Relaxed structures from a DFT study of the reaction Si-F + H2 → Si-H + HF of one molecule with one Si-F bond in fluorosilicate glass (SiOF) with 7% F (modelled as Si36F8O68)

They can include metastable forms, forms that only their symmetry keeps from distorting, and reference structures, such as a clean host or a free molecule. Many lattices were held, and may come from another functional. Learned potentials proposed many of the starting structures, and made any amorphous part.

A cell of the film after the reaction, with the volatile product taken out (7 F, 1 H, 68 O and 36 Si atoms), relaxed in r2SCAN+rVV10:
112
Lattice="11.7977 -0.0413 0.3888 -0.0411 11.6705 -0.2597 0.3926 -0.262 12.277" pbc="T T T"
O 0.172 0.344 0.336
Si 7.206 6.943 0.291
Si 2.557 4.076 0.397
O 3.932 4.971 0.423
Si 5.667 9.441 0.448
O 2.935 2.538 0.773
O 9.661 4.2 0.931
O 6.218 8.018 0.954
O 4.181 9.608 1.02
O 6.631 10.6 1.012
Si 2.652 9.15 1.112
Si 6.463 0.523 1.185
O 4.879 0.81 1.299
O 9.535 0.937 1.265
O 8.162 6.341 1.432
O 1.789 10.475 1.433
Si 0.334 11.147 1.42
O 1.473 4.606 1.465
Si 3.931 1.952 1.898
Si 8.641 4.907 1.967
O 10.971 9.986 1.953
O 7.296 4.009 2.104
H 10.439 7.54 2.051
O 2.446 8.039 2.258
O 7.265 1.188 2.43
O 4.857 3.157 2.445
Si 8.861 1.15 2.698
F 0.26 0.47 2.914
Si 10.656 8.705 2.909
Si 6.009 4.058 3.068
Si 1.204 4.608 3.071
O 3.096 1.405 3.176
F 5.514 5.558 3.152
O 9.35 5.03 3.419
O 9.404 2.439 3.452
Si 1.531 7.69 3.537
O 0.155 8.543 3.484
F 9.201 -0.064 3.649
O 1.139 6.13 3.563
O 11.628 3.808 3.826
O 2.396 3.846 3.856
O 9.369 8.938 3.857
Si 10.051 3.744 4.138
Si 2.759 2.376 4.438
O 6.355 3.553 4.563
O 2.344 8.063 4.874
O 7.574 10.369 5.172
O 6.298 1.029 5.294
O 1.523 1.814 5.267
Si 8.776 9.305 5.302
O 4.059 2.483 5.395
Si 5.659 2.491 5.558
O 9.737 3.686 5.712
F 5.094 10.548 5.823
Si 6.474 11.317 5.845
F 8.181 7.985 5.943
O 0.27 11.388 5.908
O 9.905 9.852 6.314
Si 1.986 8.305 6.422
Si 0.722 1.237 6.525
O 0.45 8.804 6.529
F 5.959 2.936 7.044
O 2.985 9.417 7.019
Si 11.342 10.091 7.006
O 11.233 2.113 7.205
Si 9.864 2.958 7.151
O 2.159 6.92 7.237
O 8.64 1.937 7.427
O 6.887 -0.006 7.626
O 1.649 1.287 7.834
O 9.84 4.097 8.283
Si 3.681 9.94 8.371
Si 7.88 0.947 8.463
Si 1.655 6.071 8.509
O 3.739 -0.122 8.65
O 2.536 4.72 8.616
O 5.191 9.368 8.572
O 11.161 10.46 8.572
O 11.899 5.681 8.706
Si 2.722 1.073 8.997
O 8.938 0.023 9.244
O 3.568 2.41 9.259
Si 10.457 5.22 9.254
O 9.48 6.51 9.25
O 7.061 7.641 9.346
O 7.03 1.748 9.578
O 2.795 9.396 9.632
Si 9.911 10.602 9.584
O 9.213 9.151 9.693
Si 3.32 3.918 9.772
Si 5.721 8.433 9.787
O 1.872 6.915 9.877
Si 8.594 7.682 9.915
O 4.751 4.608 10.126
O 4.464 7.48 10.235
F 1.919 0.7 10.311
Si 2.919 7.997 10.448
O 10.666 4.559 10.726
O 10.44 11.145 11.003
Si 7.299 2.13 11.121
O 2.415 3.879 11.142
O 6.079 9.318 11.104
O 8.685 2.945 11.188
O 8.565 7.407 11.507
Si 5.491 4.534 11.575
O 11.121 2.058 11.675
O 6.103 3.039 11.701
Si 10.155 3.369 11.693
O 6.693 5.581 11.788
O 7.392 0.803 12.038
O 2.567 8.226 11.994
Si 10.992 0.57 12.327

A cell of the film after the gas was taken out (8 F, 68 O and 36 Si atoms), relaxed in r2SCAN+rVV10:
112
Lattice="11.7977 -0.0413 0.3888 -0.0411 11.6705 -0.2597 0.3926 -0.262 12.277" pbc="T T T"
O 0.21 0.293 0.298
Si 7.216 6.884 0.275
Si 2.578 3.995 0.383
O 3.945 4.905 0.406
Si 5.711 9.401 0.418
O 2.974 2.462 0.764
O 9.704 4.166 0.917
O 6.229 7.969 0.927
O 4.227 9.592 0.989
O 6.691 10.548 0.983
Si 2.702 9.126 1.091
Si 6.521 0.472 1.178
O 4.937 0.757 1.288
O 9.58 0.858 1.264
O 8.146 6.278 1.428
O 1.841 10.452 1.415
Si 0.393 11.132 1.398
O 1.49 4.516 1.451
Si 3.982 1.892 1.887
Si 8.676 4.862 1.953
F 10.577 7.449 1.998
O 11.033 9.971 1.974
O 7.348 3.932 2.084
O 2.502 8.023 2.247
O 7.316 1.121 2.435
O 4.899 3.107 2.426
Si 8.912 1.094 2.697
F 0.326 0.479 2.871
Si 10.743 8.71 2.94
Si 6.06 3.998 3.046
Si 1.239 4.553 3.058
F 5.572 5.502 3.126
O 3.156 1.346 3.17
O 9.46 2.393 3.429
O 9.369 4.982 3.413
O 1.204 6.086 3.521
Si 1.599 7.641 3.523
O 0.225 8.509 3.503
F 9.261 -0.105 3.666
O 2.426 3.784 3.843
O 11.657 3.782 3.848
O 9.424 8.881 3.836
Si 10.076 3.703 4.131
Si 2.806 2.318 4.427
O 6.403 3.496 4.543
O 2.406 7.991 4.867
O 7.625 10.314 5.16
O 6.338 0.974 5.278
O 1.581 1.735 5.256
Si 8.815 9.238 5.283
O 4.105 2.441 5.386
Si 5.706 2.44 5.543
O 9.743 3.631 5.701
F 5.14 10.484 5.79
Si 6.515 11.26 5.826
F 8.208 7.91 5.892
O 0.293 11.32 5.883
O 9.947 9.758 6.301
Si 2.038 8.243 6.41
Si 0.756 1.168 6.502
O 0.501 8.74 6.515
F 6.015 2.885 7.027
O 3.031 9.364 6.995
Si 11.382 10.02 6.993
Si 9.899 2.896 7.133
O 11.27 2.054 7.158
O 2.212 6.866 7.237
O 8.682 1.871 7.422
O 6.916 -0.06 7.61
O 1.662 1.208 7.827
O 9.895 4.031 8.27
Si 3.721 9.885 8.35
Si 7.914 0.882 8.453
Si 1.687 6.021 8.504
O 5.23 9.311 8.55
O 3.778 -0.178 8.625
O 2.542 4.655 8.609
O 11.196 10.393 8.556
O 11.927 5.656 8.69
Si 2.753 1.01 8.976
O 8.966 -0.058 9.223
O 3.594 2.352 9.223
Si 10.496 5.163 9.239
O 9.498 6.435 9.239
O 7.093 7.583 9.327
O 7.075 1.686 9.573
O 2.83 9.34 9.606
Si 9.944 10.53 9.568
O 9.255 9.077 9.679
Si 3.336 3.851 9.756
Si 5.76 8.382 9.769
O 1.915 6.858 9.874
Si 8.623 7.613 9.904
O 4.762 4.551 10.109
O 4.503 7.435 10.229
F 1.967 0.638 10.3
Si 2.958 7.949 10.436
O 10.72 4.502 10.707
O 10.465 11.083 10.987
Si 7.336 2.089 11.111
O 2.436 3.787 11.128
O 6.127 9.279 11.075
O 8.708 2.93 11.176
O 8.585 7.343 11.495
Si 5.505 4.477 11.557
O 11.13 2.001 11.661
O 6.123 2.983 11.677
Si 10.186 3.329 11.681
O 6.699 5.53 11.765
O 7.453 0.773 12.04
O 2.607 8.196 11.981
Si 11.016 0.511 12.308
